Computed properties of NaInP2Se3S3 (P1)

NaInP2Se3S3 was derived from NaAlP2Se6 (C2; itself a constructed crystal) by replacing 50% of the Se by S in an ordered pattern, then replacing Al by In.

How was it computed?
HSE06+D3: hybrid DFT (VASP), gave the structure
r2SCAN+D3(BJ): meta-GGA DFT (our DFT code), relaxed for itself

Computing times, on virtual CPUs of a shared AMD EPYC server
Method | k-points | One run
HSE06+D3 (VASP) | 2×2×2 | not given
r2SCAN+D3(BJ) (our DFT code) | 5×5×4 | 2.6 min on 1 CPU
mBJ (VASP) | 5×5×4 | not given
mTASK (VASP) | 5×5×4 | not given
M08-SO (VASP) | 3×3×2 | not given
One run is the wall time to compute the 10-atom cell from scratch, at fixed geometry with those k-points, plus any analysis of its bands, orbitals and charges, which differs between methods. Semilocal runs correct the energies, forces and stresses of HSE06+D3 (VASP) for a coarse k-mesh, and a single run's time leaves them out.

The formation energy's elemental references include orthorhombic P and the S8 molecule. HSE06+D3 (VASP): In tests on layered crystals, this functional mostly had a layer's own lattice within 1%, but put the layers 2 to 3% too far apart. The HSE06+D3 k-mesh is coarse, which can put its gap about 0.1 eV off.

Where are the atoms?
{"space_group": "P1 (No. 1)", "abc_angstrom": [6.372, 6.415, 7.103], "angles": [81.97, 74.43, 60.59], "sites": [["Na", "1a", 0.9943, 0.0051, 0.0218], ["In", "1a", 0.6698, 0.6669, 0.9928], ["P", "1a", 0.2938, 0.3222, 0.1621], ["P", "1a", 0.3738, 0.3335, 0.8363], ["S", "1a", 0.3005, 0.0058, 0.2471], ["Se", "1a", 0.7207, 0.009, 0.7355], ["Se", "1a", 0.4225, 0.6494, 0.7418], ["Se", "1a", 0.9238, 0.6229, 0.2624], ["S", "1a", 0.552, 0.3632, 0.2421], ["S", "1a", 0.0853, 0.3487, 0.7581]]}

What is known of its stability?
At 0 K, HSE06+D3 finds no imaginary vibration at the zone centre.

What does the calculation predict?
Property | Method and value
Band gap (eV) | HSE06+D3 gives 2.49, r2SCAN+D3(BJ) gives 1.88
Formation energy (eV/atom) | r2SCAN+D3(BJ) gives −0.633
Volume per atom (Å³) | HSE06+D3 gives 24.37, r2SCAN+D3(BJ) gives 23.80

In HSE06+D3 the gap is indirect; the conduction edge is mainly In s and Se p. M08-SO typically makes a semiconductor's gap 1.7 eV too wide. The hybrid M08-SO in the program VASP disagrees on the band gap, giving 4.42 eV. rVV10 in our DFT code disagrees on the band gap, giving 1.11 eV.